Relaxed point defects in YSi2 (P6/mmm)

Each is one defect in a periodic cell, named by the atoms that it adds and removes. Nearby atoms may have rearranged, and its site needn't be the most stable one. Unless it was free, the lattice is the bulk crystal's, which may come from another functional.

Sn in place of one Y atom (Si32SnY15), relaxed in r2SCAN:
48
Lattice="-6.0985 3.521 -8.0045 2.0328 -10.5629 0 4.0657 -21.1258 16.009" pbc="T T T"
Si -4.063 -4.682 -6.025
Si -4.066 -2.349 -5.987
Y -2.033 -3.521 -4.002
Y -4.066 -0.001 -4.002
Si -2.032 -12.909 -2.017
Si -0.018 -9.379 -1.987
Si -2.038 -8.213 -2.006
Si -2.034 -5.866 -2.018
Si -4.063 -4.695 -2.018
Si -2.042 -1.182 -1.98
Y -2.048 -10.566 0
Y -0.005 -7.027 0
Y -2.039 -3.531 0
Sn 0 0 0
Si -0.001 -16.429 2.018
Si -2.031 -15.257 2.018
Si -2.032 -12.909 2.017
Si 2.03 -12.923 1.98
Si -0.009 -11.745 1.98
Si -0.018 -9.379 1.987
Si -2.038 -8.213 2.006
Si 0 -4.693 2.017
Y 0 -14.084 4.002
Y -2.034 -10.564 4.002
Y 2.033 -10.563 4.007
Y 0.001 -7.04 4.002
Si 0 -23.474 5.987
Si 2.038 -19.955 5.998
Si 0.018 -18.789 6.017
Si 0.009 -16.422 6.025
Si 2.032 -15.258 5.987
Si -2.03 -15.245 6.025
Si 2.031 -12.91 5.986
Si 0.001 -11.739 5.986
Y 0.005 -21.14 8.004
Y 2.048 -17.602 8.004
Y 0.006 -14.074 8.004
Y 2.033 -10.563 8.004
Si 2.042 -26.985 9.984
Si 4.063 -23.473 10.023
Si 2.034 -22.301 10.023
Si 2.038 -19.955 10.011
Si 0.018 -18.789 9.992
Si 2.032 -15.258 10.022
Y 4.066 -21.126 12.002
Y 2.034 -17.603 12.007
Si 4.066 -25.819 13.992
Si 4.063 -23.486 14.029

Sn in place of one Si atom (Si31SnY16), relaxed in r2SCAN:
48
Lattice="-6.0985 3.521 -8.0045 2.0328 -10.5629 0 4.0657 -21.1258 16.009" pbc="T T T"
Sn -4.087 -4.682 -6.003
Si -3.982 -2.135 -6.003
Y -2.01 -10.561 -3.975
Si -2.026 -12.892 -2.007
Si -0.013 -9.404 -1.995
Si -2.021 -8.193 -1.998
Si -2.073 -5.845 -2.045
Si -4.101 -4.674 -2.045
Si -1.996 -1.195 -2.001
Y -2.024 -10.583 -0.027
Y -4.052 -7.009 -0.03
Y -0.081 -6.995 -0.05
Y -2.055 -3.549 -0.03
Y -0.017 -0.107 -0.026
Si -0.078 -16.386 2.001
Si -2.08 -15.231 2.001
Si 2.031 -13.018 2.001
Si -2.091 -12.899 2.001
Si 0.01 -11.879 2.001
Si -0.142 -9.568 2.001
Si -1.981 -8.146 2.001
Si -0.034 -4.774 2.001
Y 0.009 -21.146 4.029
Y -2.019 -17.572 4.032
Y -0.022 -14.112 4.032
Y 2.016 -10.67 4.028
Y 1.952 -17.558 4.052
Si 0.007 -23.455 6.01
Si 2.02 -19.967 5.997
Si 0.012 -18.756 6
Si -0.041 -16.408 6.048
Si 2.019 -15.279 6
Si -2.068 -15.237 6.047
Si 2.071 -12.933 6.003
Si 0.037 -11.758 6.003
Y 0.022 -21.123 7.977
Y 2.013 -17.593 7.978
Y 0.084 -14.016 7.979
Si 2.183 -27.081 10.006
Si 4.158 -23.418 10.006
Si 2.161 -22.237 10.006
Si 1.994 -19.907 10.006
Si -0.065 -18.825 10.006
Si 2.04 -15.178 10.006
Y 4.046 -28.156 12.033
Y 2.117 -24.579 12.033
Si 4.052 -25.842 14.011
Si 4.104 -23.495 14.008
